Relaxed structures from a DFT study of these cases:
- Ru in place of one Rh atom in the top plane of the Rh(111) surface
- Ru in place of one Rh atom 2.2 Å below the Rh(111) surface
- Ru in place of one Rh atom 4.3 Å below the Rh(111) surface

They can include metastable forms, forms that only their symmetry keeps from distorting, and reference structures, such as a clean host or a free molecule. Many lattices were held, and may come from another functional. Learned potentials proposed many of the starting structures, and made any amorphous part.

A slab (53 Rh and 1 Ru atoms), relaxed in rev-vdW-DF2 with the first 18 atoms held:
54
Lattice="8.0755 0 0 -4.0377 6.9936 0 0 0 24.5" pbc="T T F"
Rh 1.346 0.777 5.5
Rh 4.038 0.777 5.5
Rh 6.73 0.777 5.5
Rh 0 3.108 5.5
Rh 2.692 3.108 5.5
Rh 5.384 3.108 5.5
Rh -1.346 5.439 5.5
Rh 1.346 5.439 5.5
Rh 4.038 5.439 5.5
Rh 0 0 7.698
Rh 2.692 0 7.698
Rh 5.384 0 7.698
Rh -1.346 2.331 7.698
Rh 1.346 2.331 7.698
Rh 4.038 2.331 7.698
Rh -2.692 4.662 7.698
Rh 0 4.662 7.698
Rh 2.692 4.662 7.698
Rh 0.001 1.554 9.878
Rh 2.691 1.554 9.878
Rh 5.384 1.554 9.866
Rh -1.346 3.886 9.878
Rh 1.346 3.885 9.877
Rh 4.038 3.886 9.878
Rh -2.692 6.216 9.879
Rh 0 6.216 9.878
Rh 2.692 6.216 9.878
Rh 1.346 0.777 12.09
Rh 4.041 0.779 12.08
Rh 6.727 0.779 12.08
Rh -0.001 3.107 12.091
Rh 2.693 3.107 12.091
Rh 5.384 3.105 12.08
Rh -1.345 5.439 12.09
Rh 1.346 5.441 12.091
Rh 4.038 5.439 12.09
Rh 0 0.001 14.282
Rh 2.693 0.001 14.282
Rh 5.384 0.004 14.273
Rh 1.346 2.336 14.276
Rh 4.041 2.33 14.273
Rh 6.727 2.33 14.273
Rh -2.691 4.662 14.282
Rh 0.004 4.661 14.275
Rh 2.689 4.661 14.275
Rh 0.014 1.534 16.435
Rh 2.678 1.534 16.435
Rh 5.384 1.555 16.436
Rh -1.357 3.909 16.435
Rh 1.346 3.886 16.434
Rh 4.049 3.909 16.435
Ru -2.692 6.217 16.365
Rh -0.025 6.215 16.435
Rh 2.717 6.215 16.435

A slab (53 Rh and 1 Ru atoms), relaxed in rev-vdW-DF2 with the first 18 atoms held:
54
Lattice="8.0755 0 0 -4.0377 6.9936 0 0 0 24.5" pbc="T T F"
Rh 1.346 0.777 5.5
Rh 4.038 0.777 5.5
Rh 6.73 0.777 5.5
Rh 0 3.108 5.5
Rh 2.692 3.108 5.5
Rh 5.384 3.108 5.5
Rh -1.346 5.439 5.5
Rh 1.346 5.439 5.5
Rh 4.038 5.439 5.5
Rh 0 0 7.698
Rh 2.692 0 7.698
Rh 5.384 0 7.698
Rh -1.346 2.331 7.698
Rh 1.346 2.331 7.698
Rh 4.038 2.331 7.698
Rh -2.692 4.662 7.698
Rh 0 4.662 7.698
Rh 2.692 4.662 7.698
Rh 0 1.555 9.877
Rh 2.693 1.555 9.877
Rh 5.383 1.555 9.877
Rh -1.342 3.888 9.873
Rh 1.342 3.888 9.873
Rh 4.038 3.884 9.877
Rh -2.691 6.216 9.877
Rh 0 6.212 9.873
Rh 2.691 6.216 9.877
Rh 1.344 0.776 12.085
Rh 4.038 0.787 12.095
Rh 6.732 0.776 12.085
Rh 0 3.11 12.09
Rh 2.7 3.104 12.095
Rh 5.375 3.104 12.095
Rh -1.345 5.439 12.09
Rh 1.345 5.439 12.09
Rh 4.038 5.442 12.085
Rh 0 0 14.263
Rh 2.702 0.017 14.268
Rh 5.374 0.017 14.269
Rh 1.365 2.332 14.269
Ru 4.038 2.332 14.285
Rh 6.71 2.332 14.269
Rh 2.701 4.646 14.269
Rh 5.374 4.646 14.269
Rh 0 4.663 14.274
Rh 0 1.549 16.415
Rh 2.703 1.56 16.418
Rh 5.373 1.561 16.418
Rh -1.341 3.888 16.428
Rh 1.341 3.888 16.428
Rh 4.038 3.873 16.418
Rh -2.697 6.22 16.415
Rh 0 6.211 16.428
Rh 2.697 6.219 16.415

A slab (53 Rh and 1 Ru atoms), relaxed in rev-vdW-DF2 with the first 18 atoms held:
54
Lattice="8.0755 0 0 -4.0377 6.9936 0 0 0 24.5" pbc="T T F"
Rh 1.346 0.777 5.5
Rh 4.038 0.777 5.5
Rh 6.73 0.777 5.5
Rh 0 3.108 5.5
Rh 2.692 3.108 5.5
Rh 5.384 3.108 5.5
Rh -1.346 5.439 5.5
Rh 1.346 5.439 5.5
Rh 4.038 5.439 5.5
Rh 0 0 7.698
Rh 2.692 0 7.698
Rh 5.384 0 7.698
Rh -1.346 2.331 7.698
Rh 1.346 2.331 7.698
Rh 4.038 2.331 7.698
Rh -2.692 4.662 7.698
Rh 0 4.662 7.698
Rh 2.692 4.662 7.698
Rh -0.001 1.553 9.88
Rh 2.692 1.558 9.876
Rh 5.385 1.553 9.88
Rh -1.346 3.891 9.887
Rh 1.349 3.883 9.876
Rh 4.034 3.883 9.876
Rh -2.687 6.213 9.887
Rh -0.005 6.213 9.887
Rh 2.692 6.218 9.88
Rh 1.356 0.759 12.088
Rh 4.028 0.759 12.088
Rh 6.73 0.777 12.089
Rh -0.011 3.125 12.088
Rh 2.692 3.108 12.086
Rh 5.394 3.125 12.088
Ru -1.346 5.439 12.094
Rh 1.326 5.44 12.088
Rh 4.058 5.44 12.088
Rh -0.002 0.001 14.274
Rh 5.386 0.001 14.275
Rh -1.346 2.329 14.274
Rh 1.347 2.332 14.269
Rh 4.037 2.332 14.269
Rh -2.688 4.665 14.262
Rh -0.004 4.665 14.263
Rh 2.692 4.662 14.269
Rh -1.346 6.989 14.262
Rh 0.003 1.556 16.427
Rh 2.692 1.557 16.433
Rh 5.381 1.556 16.427
Rh -1.346 3.887 16.427
Rh 1.349 3.884 16.433
Rh 4.034 3.884 16.433
Rh -2.69 6.216 16.427
Rh -0.002 6.216 16.427
Rh 2.692 6.213 16.427
